Relaxed surfaces of HfSc2Mg2 (P63/mmc)

Miller indices refer to the conventional cell with roughly a = 3.2 Å, c = 25.8 Å. A slab's termination, or an adsorbate's site, needn't be the most stable one. Unless it was free, the lattice is the bulk crystal's, which may come from another functional.

A (0001) slab (2 Hf, 4 Mg and 4 Sc atoms), relaxed in r2SCAN:
10
Lattice="3.2524 0 0 -1.6262 2.8166 0 0 0 38.263" pbc="T T F"
Mg 1.626 0.939 7.475
Sc 0 1.878 10.149
Hf 1.626 0.939 12.65
Sc 0 1.878 15.148
Mg 1.626 0.939 17.817
Mg 0 1.878 20.446
Sc 1.626 0.939 23.115
Hf 0 1.878 25.613
Sc 1.626 0.939 28.114
Mg 0 1.878 30.788

A (10-15) slab (10 Hf, 20 Mg and 20 Sc atoms), relaxed in r2SCAN:
50
Lattice="3.2524 0 0 1.6262 29.4712 0 0 0 25.3983" pbc="T T F"
Sc 3.252 6.892 7.545
Sc 1.626 1.232 7.644
Mg 1.626 12.864 7.732
Hf 3.252 18.833 7.674
Mg 1.626 24.693 7.695
Sc 1.626 21.406 7.898
Mg 1.626 9.645 8.043
Sc 3.252 15.679 8.059
Mg 3.252 27.419 8.108
Hf 3.252 3.837 8.157
Sc 1.626 5.661 9.959
Hf 1.626 17.523 9.969
Mg 3.252 23.334 10.026
Mg 3.252 11.557 10.079
Sc 1.626 29.383 10.056
Hf 1.626 2.553 10.41
Sc 3.252 20.15 10.399
Mg 3.252 8.384 10.473
Sc 1.626 14.402 10.473
Mg 1.626 26.117 10.538
Sc 3.252 4.29 12.439
Mg 1.626 10.283 12.491
Hf 3.252 16.139 12.46
Mg 1.626 22.049 12.469
Sc 3.252 28.071 12.537
Hf 3.252 1.218 12.938
Mg 1.626 7.075 12.907
Sc 1.626 18.757 12.861
Mg 3.252 24.779 12.929
Sc 3.252 13.067 12.959
Sc 1.626 2.955 14.925
Mg 3.252 8.973 14.925
Mg 3.252 20.712 14.86
Hf 1.626 14.805 14.988
Sc 1.626 26.679 14.999
Mg 3.252 5.801 15.319
Sc 3.252 17.446 15.343
Sc 1.626 11.697 15.439
Mg 1.626 23.495 15.372
Hf 3.252 29.305 15.43
Hf 3.252 13.52 17.242
Sc 3.252 1.678 17.339
Mg 1.626 19.41 17.291
Mg 1.626 7.712 17.355
Sc 3.252 25.422 17.5
Mg 1.626 4.493 17.666
Mg 3.252 22.135 17.704
Hf 1.626 27.996 17.724
Sc 1.626 16.126 17.754
Sc 3.252 10.466 17.853

A (10-16) slab (10 Hf, 20 Mg and 20 Sc atoms), relaxed in r2SCAN:
50
Lattice="3.2524 0 0 0 30.9163 0 0 0 26.3767" pbc="T T F"
Sc 0 1.8 8.071
Sc 1.626 7.552 8.185
Mg 0 13.882 8.306
Hf 1.626 20.038 8.444
Mg 0 29.379 8.498
Mg 0 10.414 8.612
Sc 1.626 16.812 8.647
Hf 1.626 4.42 8.671
Sc 0 22.634 8.795
Mg 0 26.056 8.813
Sc 1.626 0.4 10.431
Sc 0 6.195 10.547
Mg 1.626 12.401 10.551
Hf 0 18.583 10.639
Mg 1.626 27.937 10.767
Hf 0 3.049 10.873
Mg 1.626 9.023 11.018
Sc 0 15.401 10.975
Mg 1.626 24.481 10.99
Sc 1.626 21.223 11.217
Sc 0 29.862 12.805
Mg 0 11.001 12.941
Sc 1.626 4.701 12.985
Mg 0 26.429 13.014
Hf 1.626 17.028 13.051
Hf 1.626 1.571 13.326
Mg 0 7.598 13.436
Sc 1.626 13.898 13.392
Mg 0 23.086 13.363
Sc 0 19.654 13.571
Sc 1.626 28.292 15.159
Sc 0 3.198 15.402
Mg 1.626 9.576 15.359
Mg 1.626 25.035 15.387
Hf 0 15.55 15.504
Mg 1.626 21.579 15.61
Hf 0 0.016 15.737
Mg 1.626 6.198 15.826
Sc 0 12.404 15.83
Sc 1.626 18.199 15.946
Mg 0 23.46 17.563
Sc 0 26.881 17.581
Sc 1.626 1.787 17.729
Hf 1.626 14.179 17.705
Mg 0 8.185 17.765
Mg 0 20.136 17.879
Hf 1.626 29.477 17.933
Mg 0 4.717 18.07
Sc 1.626 11.047 18.191
Sc 0 16.799 18.306

A (10-16) slab (16 Hf, 32 Mg and 32 Sc atoms), relaxed in r2SCAN:
80
Lattice="3.2524 0 0 0 30.9163 0 0 0 33.4524" pbc="T T F"
Sc 0 1.696 7.997
Sc 1.626 7.481 8.167
Mg 0 13.829 8.291
Hf 1.626 19.971 8.392
Mg 0 29.26 8.446
Hf 1.626 4.327 8.601
Mg 0 10.338 8.625
Sc 1.626 16.755 8.612
Sc 0 22.57 8.716
Mg 0 25.959 8.716
Sc 1.626 0.289 10.369
Sc 0 6.091 10.497
Mg 1.626 12.349 10.509
Hf 0 18.542 10.596
Mg 1.626 27.793 10.712
Hf 0 2.943 10.786
Mg 1.626 24.409 10.934
Mg 1.626 8.912 11.017
Sc 0 15.371 10.956
Sc 1.626 21.176 11.148
Sc 0 29.709 12.741
Sc 1.626 4.571 12.907
Mg 0 10.943 12.873
Mg 0 26.31 13.016
Hf 1.626 16.992 13.054
Hf 1.626 1.434 13.267
Sc 1.626 13.849 13.33
Mg 0 22.984 13.331
Mg 0 7.435 13.425
Sc 0 19.64 13.536
Sc 1.626 28.215 15.124
Mg 1.626 9.486 15.243
Sc 0 3.108 15.332
Hf 0 15.525 15.418
Mg 1.626 24.858 15.386
Hf 0 30.876 15.621
Sc 0 12.376 15.733
Mg 1.626 21.505 15.691
Mg 1.626 5.964 15.817
Sc 1.626 18.178 15.935
Sc 0 26.718 17.517
Mg 0 8.016 17.636
Sc 1.626 1.604 17.719
Hf 1.626 14.02 17.831
Mg 0 23.392 17.761
Hf 1.626 29.371 18.035
Sc 1.626 10.872 18.12
Mg 0 20.038 18.067
Mg 0 4.493 18.209
Sc 0 16.682 18.328
Sc 1.626 25.256 19.917
Mg 1.626 6.545 20.028
Sc 0 0.131 20.122
Mg 1.626 21.912 20.121
Hf 0 12.546 20.185
Mg 1.626 18.586 20.436
Hf 0 27.905 20.398
Sc 0 9.409 20.545
Mg 1.626 3.037 20.579
Sc 1.626 15.187 20.712
Sc 0 23.721 22.305
Mg 0 5.068 22.435
Mg 0 20.487 22.518
Sc 1.626 29.525 22.497
Hf 1.626 11.037 22.666
Mg 0 17.103 22.74
Mg 0 1.631 22.943
Hf 1.626 26.354 22.856
Sc 1.626 7.889 22.955
Sc 0 13.691 23.084
Mg 1.626 18.938 24.737
Sc 1.626 22.326 24.737
Mg 1.626 3.642 24.828
Sc 0 28.141 24.84
Hf 0 9.653 24.851
Mg 1.626 15.637 25.006
Hf 0 24.925 25.061
Mg 1.626 0.151 25.161
Sc 0 6.499 25.285
Sc 1.626 12.284 25.456

A (11-20) slab (14 Hf, 28 Mg and 28 Sc atoms), relaxed in r2SCAN:
70
Lattice="5.6333 0 0 0 25.8885 0 0 0 24.7571" pbc="T T F"
Sc 4.013 4.282 7.468
Sc 4.013 8.663 7.468
Sc 1.62 17.226 7.468
Sc 1.62 21.607 7.468
Mg 1.969 1.384 7.612
Mg 1.969 11.56 7.612
Mg 3.664 14.328 7.612
Mg 3.664 24.505 7.612
Hf 1.678 6.472 7.685
Hf 3.955 19.416 7.685
Mg 4.727 1.357 9.071
Sc 1.076 3.959 9.135
Sc 1.076 8.985 9.135
Mg 4.727 11.587 9.071
Mg 0.907 14.301 9.071
Sc 4.557 16.903 9.135
Sc 4.557 21.93 9.135
Mg 0.907 24.532 9.071
Hf 4.847 6.472 9.307
Hf 0.786 19.416 9.307
Sc 3.847 3.933 10.706
Hf 1.981 6.472 10.707
Sc 3.847 9.011 10.706
Sc 1.787 16.878 10.706
Hf 3.652 19.416 10.707
Sc 1.787 21.955 10.706
Mg 1.892 1.289 10.788
Mg 1.892 11.655 10.788
Mg 3.741 14.234 10.788
Mg 3.741 24.599 10.788
Mg 4.734 1.317 12.379
Sc 1.031 4.008 12.379
Hf 4.729 6.472 12.379
Sc 1.031 8.937 12.379
Mg 4.734 11.627 12.379
Mg 0.9 14.262 12.379
Sc 4.602 16.952 12.379
Hf 0.904 19.416 12.379
Sc 4.602 21.881 12.379
Mg 0.9 24.571 12.379
Mg 1.892 1.289 13.969
Mg 1.892 11.655 13.969
Mg 3.741 14.234 13.969
Mg 3.741 24.599 13.969
Sc 3.847 3.933 14.051
Hf 1.981 6.472 14.05
Sc 3.847 9.011 14.051
Sc 1.787 16.878 14.051
Hf 3.652 19.416 14.05
Sc 1.787 21.955 14.051
Hf 4.847 6.472 15.45
Hf 0.786 19.416 15.45
Sc 1.076 3.959 15.622
Sc 1.076 8.985 15.622
Sc 4.557 16.903 15.622
Sc 4.557 21.93 15.622
Mg 4.727 1.357 15.686
Mg 4.727 11.587 15.686
Mg 0.907 14.301 15.686
Mg 0.907 24.532 15.686
Mg 1.969 1.384 17.145
Hf 1.678 6.472 17.072
Mg 1.969 11.56 17.145
Mg 3.664 14.328 17.145
Hf 3.955 19.416 17.072
Mg 3.664 24.505 17.145
Sc 4.013 4.282 17.289
Sc 4.013 8.663 17.289
Sc 1.62 17.226 17.289
Sc 1.62 21.607 17.289

A (10-17) slab (10 Hf, 20 Mg and 20 Sc atoms), relaxed in r2SCAN:
50
Lattice="3.2524 0 0 1.6262 32.5415 0 0 0 26.107" pbc="T T F"
Mg 3.252 10.226 7.367
Sc 1.626 13.062 7.936
Hf 1.626 16.268 7.976
Sc 3.252 18.825 8.517
Sc 3.252 28.945 8.566
Mg 3.252 25.585 8.723
Mg 3.252 22.234 8.781
Sc 3.252 2.128 9.13
Hf 1.626 31.503 9.366
Mg 1.626 8.428 9.452
Mg 1.626 4.939 9.745
Sc 3.252 11.444 10.142
Hf 3.252 14.656 10.064
Sc 1.626 17.234 10.829
Mg 1.626 20.493 10.838
Sc 1.626 27.363 10.807
Mg 1.626 23.958 10.871
Sc 1.626 0.593 11.37
Hf 3.252 29.969 11.466
Mg 3.252 6.862 11.718
Mg 3.252 3.383 12.052
Hf 1.626 12.899 12.33
Sc 1.626 9.725 12.41
Mg 3.252 22.278 13
Sc 3.252 15.478 13.055
Mg 3.252 18.913 13.107
Sc 3.252 25.713 13.052
Sc 1.626 31.466 13.697
Hf 1.626 28.292 13.777
Mg 1.626 5.267 14.055
Mg 1.626 1.787 14.389
Hf 3.252 11.222 14.641
Sc 3.252 8.057 14.737
Mg 1.626 17.233 15.236
Sc 1.626 13.828 15.3
Mg 1.626 20.698 15.269
Sc 1.626 23.957 15.278
Hf 3.252 26.535 16.043
Sc 3.252 29.747 15.965
Mg 3.252 3.711 16.362
Mg 3.252 0.221 16.655
Hf 1.626 9.688 16.741
Sc 1.626 6.522 16.977
Mg 3.252 18.957 17.326
Mg 3.252 15.606 17.384
Sc 3.252 12.246 17.541
Sc 3.252 22.366 17.59
Hf 1.626 24.923 18.131
Sc 1.626 28.13 18.171
Mg 3.252 30.965 18.74

A (10-17) slab (16 Hf, 32 Mg and 32 Sc atoms), relaxed in r2SCAN:
80
Lattice="3.2524 0 0 1.6262 32.5415 0 0 0 32.8294" pbc="T T F"
Mg 3.252 10.124 7.681
Sc 3.252 29.314 8.089
Mg 3.252 26.024 8.243
Sc 1.626 12.859 8.365
Hf 1.626 16.024 8.471
Sc 3.252 2.419 8.808
Hf 1.626 31.831 8.959
Sc 3.252 18.555 9.058
Mg 3.252 21.839 9.359
Mg 1.626 5.108 9.639
Mg 1.626 8.348 9.73
Mg 1.626 24.368 10.326
Sc 1.626 27.698 10.335
Hf 3.252 14.391 10.539
Sc 3.252 11.218 10.557
Sc 1.626 0.84 11.021
Hf 3.252 30.252 11.009
Sc 1.626 16.928 11.346
Mg 1.626 20.109 11.487
Mg 3.252 3.489 11.878
Mg 3.252 6.72 11.93
Mg 3.252 22.715 12.499
Sc 3.252 26.007 12.564
Sc 1.626 9.456 12.763
Hf 1.626 12.598 12.811
Sc 1.626 31.663 13.281
Hf 1.626 28.547 13.351
Sc 3.252 15.155 13.574
Mg 3.252 18.427 13.748
Mg 1.626 1.812 14.135
Mg 1.626 5.062 14.171
Mg 1.626 21.04 14.662
Sc 1.626 24.331 14.798
Sc 3.252 7.768 15.024
Hf 3.252 10.903 15.006
Hf 3.252 26.887 15.558
Sc 3.252 30.011 15.566
Sc 1.626 13.454 15.815
Mg 1.626 16.715 15.957
Mg 3.252 0.15 16.399
Mg 3.252 3.38 16.431
Mg 3.252 19.357 16.872
Sc 3.252 22.617 17.014
Sc 1.626 6.06 17.264
Hf 1.626 9.184 17.271
Hf 1.626 25.168 17.823
Sc 1.626 28.304 17.806
Sc 3.252 11.74 18.031
Mg 3.252 15.032 18.168
Mg 1.626 1.718 18.694
Mg 3.252 31.01 18.659
Mg 1.626 17.645 19.081
Sc 1.626 20.917 19.256
Sc 3.252 4.408 19.548
Hf 3.252 7.525 19.478
Hf 3.252 23.473 20.019
Sc 3.252 26.616 20.066
Sc 1.626 10.064 20.265
Mg 1.626 13.356 20.33
Mg 1.626 29.352 20.9
Mg 3.252 0.041 20.952
Mg 3.252 15.963 21.342
Sc 3.252 19.144 21.484
Sc 1.626 2.69 21.808
Hf 1.626 5.819 21.82
Hf 1.626 21.681 22.29
Sc 1.626 24.853 22.272
Sc 3.252 8.373 22.494
Mg 3.252 11.703 22.503
Mg 3.252 27.723 23.099
Mg 3.252 30.964 23.19
Mg 1.626 14.232 23.47
Sc 1.626 17.517 23.771
Hf 3.252 4.241 23.87
Sc 3.252 1.111 24.021
Hf 3.252 20.048 24.358
Sc 3.252 23.212 24.464
Mg 1.626 10.047 24.586
Sc 1.626 6.757 24.74
Mg 1.626 25.947 25.148

A (10-14) slab (8 Hf, 16 Mg and 16 Sc atoms), relaxed in r2SCAN:
40
Lattice="3.2524 0 0 0 28.2338 0 0 0 25.0606" pbc="T T F"
Sc 0 7.325 7.679
Mg 1.626 10.068 7.918
Sc 1.626 1.753 8.265
Hf 0 4.371 8.584
Mg 0 24.073 8.669
Mg 1.626 26.79 8.959
Hf 1.626 18.253 9.08
Sc 0 20.844 9.104
Mg 0 12.284 9.582
Sc 1.626 15.132 9.678
Sc 1.626 6.34 10.229
Mg 0 9.109 10.411
Sc 0 0.655 10.783
Hf 1.626 3.298 10.922
Mg 1.626 22.913 11.099
Hf 0 17.122 11.441
Mg 0 25.669 11.458
Sc 1.626 19.772 11.692
Mg 1.626 11.223 12.117
Sc 0 14.088 12.217
Sc 0 5.154 12.844
Mg 1.626 8.019 12.944
Sc 1.626 27.704 13.368
Hf 0 2.12 13.62
Mg 0 21.807 13.602
Mg 1.626 24.563 13.961
Hf 1.626 15.945 14.139
Sc 0 18.587 14.278
Mg 0 10.133 14.649
Sc 1.626 12.902 14.831
Sc 1.626 4.11 15.382
Mg 0 6.958 15.478
Hf 1.626 0.989 15.98
Sc 0 26.632 15.956
Mg 1.626 20.685 16.101
Mg 0 23.402 16.391
Hf 0 14.872 16.476
Sc 1.626 17.489 16.796
Mg 1.626 9.174 17.142
Sc 0 11.917 17.381

A (10-12) slab (8 Hf, 16 Mg and 16 Sc atoms), relaxed in r2SCAN:
40
Lattice="3.2524 0 0 0 26.4943 0 0 0 26.9264" pbc="T T F"
Hf 1.626 6.078 7.659
Sc 0 3.5 7.961
Mg 1.626 11.237 8.95
Sc 0 8.392 9
Mg 0 0.457 9.287
Mg 1.626 24.193 9.576
Sc 1.626 16.656 9.694
Mg 0 13.745 10.017
Hf 0 5.554 10.198
Sc 1.626 2.884 10.644
Sc 1.626 21.109 10.586
Hf 0 18.588 11.404
Mg 0 10.539 11.501
Sc 1.626 7.756 11.742
Mg 1.626 26.335 11.981
Mg 0 23.567 12.208
Sc 0 15.791 12.358
Mg 1.626 12.956 12.738
Hf 1.626 4.909 13.005
Sc 0 2.225 13.469
Sc 0 20.676 13.458
Hf 1.626 17.992 13.921
Mg 1.626 9.945 14.188
Sc 0 7.11 14.569
Mg 0 25.828 14.719
Mg 1.626 23.06 14.945
Sc 1.626 15.145 15.184
Mg 0 12.362 15.425
Hf 0 4.313 15.522
Sc 1.626 1.792 16.341
Sc 1.626 20.017 16.282
Hf 0 17.347 16.729
Mg 0 9.156 16.91
Sc 1.626 6.245 17.232
Mg 1.626 25.202 17.35
Mg 0 22.444 17.639
Sc 0 14.509 17.926
Mg 1.626 11.664 17.977
Sc 0 19.401 18.965
Hf 1.626 16.823 19.267

A (10-13) slab (8 Hf, 16 Mg and 16 Sc atoms), relaxed in r2SCAN:
40
Lattice="3.2524 0 0 1.6262 27.2326 0 0 0 25.2642" pbc="T T F"
Hf 1.626 5.727 7.434
Sc 3.252 3.125 7.528
Sc 3.252 16.837 8.315
Mg 1.626 13.994 8.37
Mg 1.626 27.193 8.619
Mg 3.252 24.399 8.729
Sc 3.252 7.958 8.926
Mg 1.626 10.83 9.241
Sc 3.252 21.227 9.522
Hf 3.252 5.005 9.912
Sc 1.626 2.287 10.145
Hf 1.626 18.643 10.155
Mg 3.252 12.988 10.943
Sc 1.626 15.786 10.924
Mg 1.626 23.569 11.31
Mg 3.252 26.367 11.26
Sc 1.626 7.082 11.59
Mg 3.252 9.875 11.747
Sc 1.626 20.584 12.353
Hf 1.626 4.121 12.643
Hf 3.252 17.868 12.621
Sc 3.252 1.405 12.911
Mg 1.626 12.114 13.517
Sc 3.252 14.906 13.674
Mg 3.252 22.854 14.004
Mg 1.626 25.653 13.955
Sc 3.252 6.202 14.34
Mg 1.626 9.001 14.322
Hf 3.252 3.346 15.109
Sc 3.252 19.702 15.119
Hf 1.626 16.984 15.352
Sc 1.626 0.762 15.742
Mg 3.252 11.159 16.023
Sc 1.626 14.031 16.338
Mg 3.252 24.822 16.535
Mg 1.626 22.028 16.645
Sc 1.626 5.152 16.949
Mg 3.252 7.995 16.894
Sc 1.626 18.864 17.736
Hf 3.252 16.262 17.83

A (10-18) slab (10 Hf, 20 Mg and 20 Sc atoms), relaxed in r2SCAN:
50
Lattice="3.2524 0 0 0 34.3213 0 0 0 25.3591" pbc="T T F"
Sc 1.626 11.739 7.882
Hf 1.626 14.949 8.012
Mg 0 25.513 7.979
Sc 0 28.799 8.049
Mg 1.626 8.277 8.232
Sc 0 17.477 8.699
Mg 1.626 3.47 9.09
Mg 0 20.833 9.052
Hf 1.626 31.251 9.08
Sc 1.626 0.105 9.151
Mg 0 6.159 9.92
Mg 1.626 23.533 9.883
Sc 0 10.141 9.984
Hf 0 13.253 10.014
Sc 1.626 27.006 10.152
Sc 1.626 15.788 10.927
Hf 0 29.542 11.045
Mg 1.626 19.034 11.127
Mg 0 1.845 11.208
Sc 0 32.704 11.21
Mg 1.626 4.554 12.05
Sc 1.626 8.161 11.979
Mg 0 21.776 12.06
Hf 1.626 11.415 12.221
Sc 0 25.121 12.241
Sc 0 13.934 13.118
Hf 1.626 27.64 13.138
Mg 1.626 0.18 13.309
Mg 0 17.279 13.299
Sc 1.626 30.894 13.38
Sc 0 6.351 14.149
Mg 0 2.889 14.151
Mg 1.626 20.021 14.232
Hf 0 9.513 14.314
Sc 1.626 23.267 14.432
Sc 1.626 12.049 15.207
Hf 0 25.802 15.345
Sc 0 28.914 15.375
Mg 0 32.896 15.439
Mg 1.626 15.522 15.476
Sc 1.626 4.629 16.208
Mg 1.626 1.264 16.269
Hf 1.626 7.804 16.279
Mg 0 18.222 16.307
Sc 0 21.579 16.66
Mg 1.626 30.778 17.127
Sc 0 10.256 17.31
Hf 1.626 24.106 17.347
Mg 0 13.543 17.38
Sc 1.626 27.316 17.477

A (10-18) slab (16 Hf, 32 Mg and 32 Sc atoms), relaxed in r2SCAN:
80
Lattice="3.2524 0 0 0 34.3213 0 0 0 31.7328" pbc="T T F"
Sc 1.626 11.791 7.772
Hf 1.626 14.985 7.916
Mg 0 25.387 8.058
Sc 0 28.669 8.09
Mg 1.626 8.018 8.565
Sc 0 17.522 8.597
Mg 0 20.861 9.04
Hf 1.626 31.136 9.108
Sc 1.626 34.296 9.174
Mg 1.626 3.342 9.251
Sc 0 10.217 9.911
Hf 0 13.3 9.907
Mg 1.626 23.485 9.989
Sc 1.626 26.906 10.231
Mg 0 5.888 10.345
Sc 1.626 15.819 10.821
Mg 1.626 19.02 11.062
Hf 0 29.426 11.055
Mg 0 1.655 11.308
Sc 0 32.569 11.257
Sc 1.626 8.246 11.887
Mg 0 21.705 12.11
Hf 1.626 11.428 12.184
Sc 0 25.047 12.324
Mg 1.626 4.213 12.411
Sc 0 13.949 13.008
Mg 0 17.234 13.249
Mg 1.626 0.019 13.349
Hf 1.626 27.553 13.281
Sc 1.626 30.687 13.404
Sc 0 6.45 14.026
Hf 0 9.603 14.209
Mg 1.626 19.887 14.183
Mg 0 2.513 14.415
Sc 1.626 23.244 14.456
Sc 1.626 12.126 15.179
Mg 0 32.645 15.304
Mg 1.626 15.42 15.408
Hf 0 25.765 15.379
Sc 0 28.893 15.591
Sc 1.626 4.614 16.142
Mg 0 18.088 16.325
Mg 1.626 0.862 16.429
Hf 1.626 7.742 16.354
Sc 0 21.382 16.554
Sc 0 10.263 17.277
Mg 1.626 30.994 17.317
Mg 0 13.621 17.55
Hf 1.626 23.904 17.524
Sc 1.626 27.058 17.707
Sc 0 2.821 18.329
Mg 0 33.488 18.384
Hf 0 5.954 18.452
Mg 1.626 16.273 18.483
Sc 1.626 19.558 18.725
Mg 0 29.294 19.322
Sc 1.626 8.461 19.409
Hf 0 22.08 19.549
Mg 1.626 11.803 19.623
Sc 0 25.262 19.846
Mg 1.626 31.853 20.425
Sc 1.626 0.939 20.476
Hf 1.626 4.082 20.677
Mg 0 14.488 20.671
Sc 0 17.689 20.912
Mg 1.626 27.62 21.388
Sc 0 6.602 21.502
Mg 0 10.023 21.744
Hf 1.626 20.207 21.826
Sc 1.626 23.291 21.822
Mg 0 30.165 22.482
Hf 0 2.371 22.625
Sc 0 33.533 22.559
Mg 1.626 12.647 22.693
Sc 1.626 15.985 23.136
Mg 0 25.489 23.167
Sc 1.626 4.839 23.643
Mg 1.626 8.121 23.675
Hf 0 18.523 23.817
Sc 0 21.716 23.961

A (11-25) slab (14 Hf, 28 Mg and 28 Sc atoms), relaxed in r2SCAN:
70
Lattice="5.6333 0 0 2.8166 27.1353 0 0 0 26.5802" pbc="T T F"
Sc 7.272 16.796 7.587
Mg 6.861 13.291 8.324
Sc 1.146 3.031 8.378
Hf 3.963 18.579 8.483
Mg 6.041 23.855 8.766
Sc 4.571 15.721 8.943
Sc 7.229 20.668 8.885
Mg 4.472 26.599 8.997
Hf 4.445 4.821 9.285
Mg 2.062 10.189 9.317
Sc 3.866 1.941 9.729
Sc 1.21 6.89 9.701
Mg 3.876 12.64 9.792
Mg 3.321 23.378 9.898
Hf 6.383 18.063 10.038
Mg 4.845 9.536 10.47
Sc 1.795 15.241 10.493
Mg 7.396 26.023 10.538
Sc 4.554 20.525 10.594
Hf 2.05 4.268 10.829
Sc 1.018 1.417 11.262
Hf 3.655 17.597 11.305
Mg 6.53 12.171 11.382
Sc 3.841 6.72 11.472
Mg 6.46 22.9 11.554
Mg 4.688 25.462 11.996
Hf 4.781 3.792 12.091
Mg 1.813 9.116 12.149
Sc 4.635 14.755 12.077
Sc 7.435 20.004 12.128
Mg 3.734 11.591 12.767
Sc 3.817 0.931 12.885
Sc 0.968 6.18 12.923
Hf 6.576 17.069 12.902
Mg 3.716 22.457 13.012
Mg 7.551 24.992 13.568
Hf 1.874 3.244 13.678
Sc 1.848 14.133 13.658
Sc 4.632 19.383 13.696
Mg 4.716 8.723 13.813
Mg 6.637 11.198 14.431
Sc 1.015 0.309 14.452
Sc 3.815 5.559 14.503
Hf 3.669 16.522 14.489
Mg 6.579 21.987 14.584
Mg 4.807 24.549 15.026
Sc 4.609 13.593 15.108
Mg 1.92 8.143 15.198
Hf 4.795 2.716 15.276
Sc 7.431 18.896 15.318
Hf 6.4 16.045 15.751
Mg 3.871 21.426 16.042
Sc 6.713 26.924 15.986
Sc 1.022 5.073 16.088
Mg 3.605 10.778 16.11
Hf 2.067 2.251 16.542
Mg 7.945 24.071 16.682
Mg 4.574 7.673 16.789
Sc 1.607 13.424 16.879
Sc 4.584 18.372 16.851
Mg 6.387 10.125 17.263
Hf 4.005 15.493 17.295
Sc 3.879 4.592 17.637
Mg 6.795 20.85 17.583
Sc 4.038 26.781 17.695
Mg 5.225 23.593 17.814
Hf 4.487 1.735 18.097
Sc 7.304 17.283 18.202
Mg 1.589 7.023 18.256
Sc 1.178 3.518 18.993

A (10-14) slab (8 Hf, 16 Mg and 16 Sc atoms), relaxed in r2SCAN:
40
Lattice="3.2524 0 0 0 28.2338 0 0 0 26.4616" pbc="T T F"
Sc 0 2.368 7.991
Hf 1.626 4.988 8.01
Mg 1.626 13.441 9.038
Sc 0 16.343 9.023
Mg 0 27.416 9.025
Sc 0 7.185 9.565
Mg 1.626 10.141 9.854
Mg 0 24.202 9.912
Hf 0 4.178 10.449
Sc 0 20.842 10.515
Sc 1.626 1.447 10.568
Hf 1.626 18.148 10.899
Mg 1.626 26.41 11.509
Mg 0 12.314 11.557
Sc 1.626 15.212 11.566
Sc 1.626 6.194 12.205
Mg 0 9.06 12.333
Mg 1.626 23.116 12.374
Hf 1.626 3.142 13.136
Sc 0 0.399 13.24
Sc 1.626 19.967 13.221
Hf 0 17.224 13.325
Mg 1.626 11.306 14.128
Mg 0 25.484 14.088
Sc 0 14.172 14.257
Sc 0 5.154 14.895
Mg 1.626 8.052 14.905
Mg 0 22.19 14.952
Hf 0 2.218 15.563
Sc 0 18.919 15.894
Sc 1.626 27.758 15.947
Hf 1.626 16.188 16.012
Mg 1.626 24.397 16.55
Mg 0 10.225 16.607
Sc 1.626 13.181 16.896
Sc 1.626 4.023 17.438
Mg 0 6.926 17.424
Mg 1.626 21.184 17.437
Hf 0 15.378 18.452
Sc 1.626 17.998 18.471

A (10-14) slab (12 Hf, 24 Mg and 24 Sc atoms), relaxed in r2SCAN:
60
Lattice="3.2524 0 0 0 28.2338 0 0 0 31.627" pbc="T T F"
Sc 0 2.247 8.002
Hf 1.626 4.855 8.047
Sc 0 16.282 8.93
Mg 1.626 13.351 8.979
Mg 0 27.305 9.029
Sc 0 7.041 9.602
Mg 1.626 10.002 9.823
Mg 0 24.104 9.851
Sc 0 20.75 10.414
Hf 0 4.036 10.503
Sc 1.626 1.34 10.566
Hf 1.626 18.078 10.818
Mg 0 12.208 11.475
Sc 1.626 15.15 11.455
Mg 1.626 26.282 11.509
Sc 1.626 6.059 12.248
Mg 0 8.908 12.315
Mg 1.626 22.974 12.307
Sc 1.626 19.889 13.149
Sc 0 0.32 13.16
Hf 1.626 3.027 13.189
Hf 0 17.148 13.254
Mg 1.626 11.159 14.045
Mg 0 25.247 14.036
Sc 0 14.088 14.101
Sc 0 5.074 14.906
Mg 1.626 7.945 14.956
Mg 0 22.06 14.975
Hf 0 2.024 15.747
Sc 1.626 27.516 15.772
Hf 1.626 16.094 15.88
Sc 0 18.836 15.855
Mg 0 10.173 16.671
Sc 1.626 13.044 16.721
Mg 1.626 24.292 16.652
Sc 1.626 4.03 17.526
Mg 0 6.959 17.582
Mg 1.626 21.105 17.591
Hf 1.626 0.97 18.372
Hf 0 15.091 18.438
Sc 1.626 17.798 18.467
Sc 0 26.463 18.478
Mg 1.626 9.21 19.312
Mg 0 23.378 19.32
Sc 0 12.059 19.379
Mg 0 20.07 20.118
Sc 0 2.968 20.172
Mg 1.626 5.91 20.152
Hf 0 0.04 20.809
Hf 1.626 14.082 21.124
Sc 0 16.778 21.061
Sc 1.626 25.602 21.213
Mg 0 8.116 21.804
Mg 1.626 22.248 21.776
Sc 1.626 11.077 22.025
Mg 0 4.767 22.648
Mg 1.626 19.047 22.598
Sc 1.626 1.836 22.697
Hf 0 13.263 23.58
Sc 1.626 15.871 23.625

A (10-16) slab (10 Hf, 20 Mg and 20 Sc atoms), relaxed in r2SCAN with the first 20 atoms held:
50
Lattice="3.2524 0 0 0 30.9163 0 0 0 26.6557" pbc="T T F"
Sc 1.626 28.601 11.177
Mg 1.626 25.344 11.294
Sc 0 3.404 11.547
Hf 0 0.287 11.755
Mg 1.626 9.372 12.08
Mg 1.626 6.147 12.217
Hf 0 15.232 12.542
Sc 0 12.116 12.75
Mg 1.626 21.092 13.003
Sc 1.626 17.835 13.12
Sc 0 27.061 13.536
Mg 0 23.804 13.652
Sc 1.626 1.864 13.906
Hf 1.626 29.664 14.114
Mg 0 7.833 14.439
Mg 0 4.608 14.576
Hf 1.626 13.693 14.9
Sc 1.626 10.576 15.108
Mg 0 19.553 15.362
Sc 0 16.296 15.478
Hf 0 18.214 7.939
Mg 1.626 8.754 8.022
Sc 0 15.068 8.161
Sc 1.626 20.798 8.321
Mg 1.626 24.105 8.38
Sc 0 30.13 8.88
Mg 0 26.829 9.017
Sc 1.626 4.9 9.23
Hf 1.626 1.761 9.594
Mg 0 11.028 9.579
Mg 0 7.49 10.12
Hf 1.626 16.784 10.139
Sc 1.626 13.665 10.451
Mg 0 22.574 10.627
Sc 0 19.391 10.74
Sc 1.626 25.505 15.916
Mg 1.626 22.322 16.029
Sc 0 0.315 16.205
Mg 1.626 6.49 16.536
Hf 0 28.112 16.517
Mg 1.626 2.952 17.076
Hf 0 12.219 17.062
Sc 0 9.08 17.425
Mg 1.626 18.067 17.638
Sc 1.626 14.766 17.776
Mg 0 20.792 18.276
Sc 0 24.098 18.335
Sc 1.626 29.829 18.494
Mg 0 5.226 18.633
Hf 1.626 26.682 18.716
